Relaxed crystal structures

NpRh2Si2 (I4/mmm), relaxed in r2SCAN:
{"group": "I4/mmm", "cell": {"a": 4.067, "c": 10.047}, "sites": [["Np", "2a", 0, 0, 0], ["Rh", "4d", 0, 0.5, 0.25], ["Si", "4e", 0, 0, 0.3781]]}

NpIr2Si2 (I4/mmm), relaxed in r2SCAN:
{"group": "I4/mmm", "cell": {"a": 4.077, "c": 10.083}, "sites": [["Np", "2a", 0, 0, 0], ["Ir", "4d", 0, 0.5, 0.25], ["Si", "4e", 0, 0, 0.3774]]}

NpPt2Si2 (I4/mmm), relaxed in r2SCAN:
{"group": "I4/mmm", "cell": {"a": 4.158, "c": 10.086}, "sites": [["Np", "2a", 0, 0, 0], ["Pt", "4d", 0, 0.5, 0.25], ["Si", "4e", 0, 0, 0.3831]]}

NpPt2Si2 (I4/mmm), relaxed in r2SCAN:
{"group": "I4/mmm", "cell": {"a": 4.245, "c": 9.926}, "sites": [["Np", "2a", 0, 0, 0], ["Si", "4d", 0, 0.5, 0.25], ["Pt", "4e", 0, 0, 0.3648]]}

Np2Ir2Si (I4/mmm), relaxed in r2SCAN:
{"group": "I4/mmm", "cell": {"a": 3.882, "c": 13.167}, "sites": [["Si", "2a", 0, 0, 0], ["Ir", "4d", 0, 0.5, 0.25], ["Np", "4e", 0, 0, 0.4011]]}

Zr2Ir2Si (I4/mmm), no spin, relaxed in r2SCAN:
{"group": "I4/mmm", "cell": {"a": 3.663, "c": 14.669}, "sites": [["Si", "2a", 0, 0, 0], ["Ir", "4d", 0, 0.5, 0.25], ["Zr", "4e", 0, 0, 0.3874]]}
